Relaxed structures: P42/mnm GeO2(101) on P312 SrGeTeO6(0001)

2 cells of GeO2(101) on 2 of SrGeTeO6(0001), with [10-1] along [2-1-10]; the film is strained by −0.2% and −3.6% in the plane and +1.3% along its normal. The learned potential PET-MAD placed the film on the substrate, for up to three pairs of terminations. DFT then relaxed up to 6 Å on each side of the interface, with the rest of the substrate held and the rest of the film rigid, and the same atoms of each slab alone.

The interface (40 Ge, 112 O, 8 Sr and 8 Te atoms), relaxed in r2SCAN+rVV10:
168
Lattice="-2.5336 4.3884 0 -7.6009 -4.3884 0 0 0 56" pbc="T T F"
Sr -10.077 -0.023 7.062
O -9.118 -1.751 8.216
O -7.127 -0.027 8.187
O -4.064 1.725 8.229
O -6.67 -2.678 8.26
O -4.068 -1.63 8.27
O -1.886 -0.025 8.291
Te -7.565 1.483 9.3
Ge -5.075 2.885 9.314
Ge -7.582 -1.424 9.352
Te -2.56 1.442 9.374
O -8.542 -2.694 10.411
O -6.032 -1.638 10.397
O -3.134 -0.051 10.431
O -8.235 0.005 10.403
O -5.984 1.631 10.415
O -3.509 2.743 10.435
Sr -5.067 -0.01 12.049
Sr -7.599 -4.38 12.051
O -6.648 -2.711 13.673
O -9.159 -1.664 13.673
O -4.092 -1.664 13.673
O -6.996 -0.013 13.673
O -1.929 -0.013 13.673
O -4.114 1.677 13.673
Te -5.067 -2.926 14.748
Ge -7.601 -1.463 14.748
Ge -2.534 -1.463 14.748
Te -2.534 1.463 14.748
O -8.554 -2.711 15.823
O -6.043 -1.664 15.823
O -8.206 -0.013 15.823
O -3.139 -0.013 15.823
O -6.02 1.677 15.823
O -3.509 2.724 15.823
Sr -5.067 0 17.447
Sr 0 0 17.447
O -6.648 -2.711 19.071
O -9.159 -1.664 19.071
O -4.092 -1.664 19.071
O -6.996 -0.013 19.071
O -1.929 -0.013 19.071
O -4.114 1.677 19.071
Te -5.067 -2.926 20.146
Ge -7.601 -1.463 20.146
Ge -2.534 -1.463 20.146
Te -2.534 1.463 20.146
O -8.554 -2.711 21.221
O -6.043 -1.664 21.221
O -8.206 -0.013 21.221
O -3.139 -0.013 21.221
O -6.02 1.677 21.221
O -3.509 2.724 21.221
Sr -5.059 -0.005 22.85
Sr -0.006 0 22.851
O -6.672 -2.7 24.467
O -4.073 -1.672 24.488
O -9.184 -1.633 24.499
O -6.992 -0.025 24.466
O -1.906 -0.025 24.513
O -4.105 1.635 24.518
Te -5.096 -2.943 25.531
Ge -7.636 -1.459 25.584
Te -2.496 1.468 25.615
Ge -5.027 2.912 25.564
O -8.513 -2.718 26.639
O -6.052 -1.658 26.603
O -3.082 -0.055 26.661
O -8.133 -0.001 26.67
O -6.086 1.765 26.676
O -3.569 2.604 26.727
Sr -5.07 0.032 27.835
O -5.085 -1.394 30.106
O -1.318 0.731 30.128
O -5.836 1.064 30.128
O -1.975 3.275 30.127
Ge -7.325 -3.956 30.906
Ge -2.504 1.754 30.922
Ge -3.481 -1.757 30.955
Ge -6.364 -0.498 30.982
O -7.179 -2.151 31.558
O -3.373 0.039 31.57
O -7.955 0.327 31.58
O -4.151 2.517 31.559
O -0.277 0.177 32.649
O -4.085 -2.019 32.657
O -5.816 -0.098 32.67
O -2.015 2.099 32.659
Ge -7.895 -2.489 33.326
Ge -4.082 -0.277 33.321
Ge -7.319 0.78 33.328
Ge -3.506 2.98 33.322
O -6.213 -2.703 34.058
O -7.956 -0.792 34.057
O -2.407 -0.508 34.056
O -4.152 1.412 34.055
O -4.833 -0.668 35.035
O -6.606 1.237 35.035
O -1.039 1.524 35.036
O -2.801 3.433 35.037
Ge -5.52 -2.257 35.764
Ge -8.687 -1.16 35.763
Ge -1.72 -0.063 35.764
Ge -4.886 1.034 35.763
O -6.969 -1.372 36.492
O -8.728 0.539 36.492
O -3.169 0.823 36.492
O -4.927 2.733 36.492
O -4.829 -1.828 37.472
O -1.028 0.366 37.472
O -5.604 0.649 37.472
O -1.804 2.843 37.472
Ge -6.278 -0.944 38.202
Ge -9.445 0.154 38.201
Ge -2.478 1.25 38.202
Ge -5.644 2.348 38.201
O -6.952 -2.536 38.93
O -3.152 -0.342 38.93
O -7.728 -0.058 38.93
O -3.927 2.136 38.93
O -5.587 -0.515 39.91
O -1.786 1.68 39.91
O -6.362 1.962 39.91
O -2.562 4.156 39.91
Ge -7.669 -2.921 40.639
Ge -3.869 -0.727 40.639
Ge -7.037 0.37 40.64
Ge -3.236 2.564 40.64
O -5.952 -3.133 41.368
O -7.71 -1.223 41.368
O -2.152 -0.939 41.368
O -3.91 0.971 41.368
O -4.587 -1.113 42.348
O -6.345 0.799 42.347
O -0.787 1.081 42.348
O -2.545 2.993 42.347
Ge -5.261 -2.705 43.077
Ge -8.428 -1.608 43.077
Ge -1.461 -0.511 43.077
Ge -4.627 0.586 43.077
O -6.707 -1.809 43.803
O -8.479 0.092 43.803
O -2.907 0.385 43.803
O -4.679 2.287 43.803
O -4.569 -2.258 44.779
O -0.769 -0.064 44.779
O -5.359 0.212 44.78
O -1.559 2.406 44.78
Ge -5.996 -1.357 45.516
Ge -9.227 -0.297 45.516
Ge -2.195 0.837 45.516
Ge -5.426 1.897 45.516
O -6.692 -2.95 46.176
O -2.892 -0.756 46.176
O -7.497 -0.488 46.176
O -3.697 1.706 46.176
O -5.364 -0.901 47.268
O -1.564 1.294 47.268
O -6.133 1.58 47.269
O -2.333 3.774 47.269
Ge -7.248 -3.218 47.899
Ge -3.448 -1.024 47.899
Ge -6.988 -0.143 47.899
Ge -3.188 2.051 47.899
O -7.496 -1.683 48.732
O -3.696 0.511 48.732
O -8.192 0.843 48.731
O -4.392 3.038 48.731

The strained slab of P42/mnm GeO2(101) alone (32 Ge and 64 O atoms), relaxed in r2SCAN+rVV10:
96
Lattice="-2.5336 4.3884 0 -7.6009 -4.3884 0 0 0 32" pbc="T T F"
O -5.112 -1.433 6.698
O -1.311 0.761 6.699
O -5.811 1.089 6.698
O -2.013 3.283 6.699
Ge -7.321 -3.951 7.522
Ge -3.522 -1.757 7.521
Ge -6.327 -0.451 7.52
Ge -2.527 1.743 7.521
O -7.178 -2.155 8.147
O -3.379 0.04 8.147
O -7.953 0.323 8.148
O -4.153 2.518 8.146
O -4.087 -2.021 9.241
O -5.819 -0.095 9.24
O -0.287 0.174 9.241
O -2.016 2.099 9.241
Ge -7.89 -2.479 9.903
Ge -4.091 -0.285 9.903
Ge -7.319 0.777 9.904
Ge -3.518 2.971 9.903
O -6.213 -2.708 10.637
O -7.958 -0.79 10.638
O -2.414 -0.515 10.636
O -4.158 1.404 10.637
O -4.84 -0.673 11.616
O -6.61 1.23 11.616
O -1.038 1.522 11.616
O -2.809 3.424 11.616
Ge -5.524 -2.262 12.343
Ge -8.691 -1.165 12.342
Ge -1.724 -0.068 12.343
Ge -4.89 1.029 12.342
O -6.974 -1.376 13.071
O -8.732 0.534 13.071
O -3.173 0.818 13.071
O -4.931 2.728 13.071
O -4.833 -1.833 14.05
O -1.032 0.361 14.05
O -5.608 0.644 14.051
O -1.808 2.838 14.051
Ge -6.283 -0.949 14.78
Ge -9.449 0.149 14.78
Ge -2.482 1.246 14.78
Ge -5.649 2.343 14.78
O -6.957 -2.541 15.509
O -3.156 -0.347 15.509
O -7.732 -0.063 15.509
O -3.931 2.131 15.509
O -5.591 -0.52 16.488
O -1.791 1.675 16.488
O -6.367 1.957 16.489
O -2.566 4.151 16.489
Ge -7.674 -2.926 17.218
Ge -3.873 -0.732 17.218
Ge -7.041 0.365 17.218
Ge -3.24 2.559 17.218
O -5.957 -3.138 17.947
O -7.715 -1.228 17.947
O -2.156 -0.944 17.947
O -3.914 0.966 17.947
O -4.591 -1.118 18.927
O -6.349 0.794 18.926
O -0.791 1.076 18.927
O -2.549 2.988 18.926
Ge -5.266 -2.71 19.656
Ge -8.432 -1.613 19.655
Ge -1.465 -0.516 19.656
Ge -4.631 0.581 19.655
O -6.712 -1.814 20.381
O -8.484 0.088 20.381
O -2.911 0.38 20.381
O -4.683 2.282 20.381
O -4.574 -2.263 21.358
O -0.773 -0.068 21.358
O -5.364 0.207 21.358
O -1.563 2.401 21.358
Ge -6 -1.362 22.095
Ge -9.231 -0.302 22.095
Ge -2.2 0.832 22.095
Ge -5.431 1.892 22.095
O -6.697 -2.955 22.754
O -2.896 -0.761 22.754
O -7.502 -0.493 22.754
O -3.701 1.701 22.754
O -5.369 -0.905 23.847
O -1.568 1.289 23.847
O -6.138 1.575 23.848
O -2.337 3.769 23.848
Ge -7.253 -3.223 24.477
Ge -3.452 -1.028 24.477
Ge -6.993 -0.148 24.478
Ge -3.192 2.046 24.478
O -7.5 -1.688 25.311
O -3.7 0.506 25.311
O -8.197 0.838 25.309
O -4.396 3.033 25.309
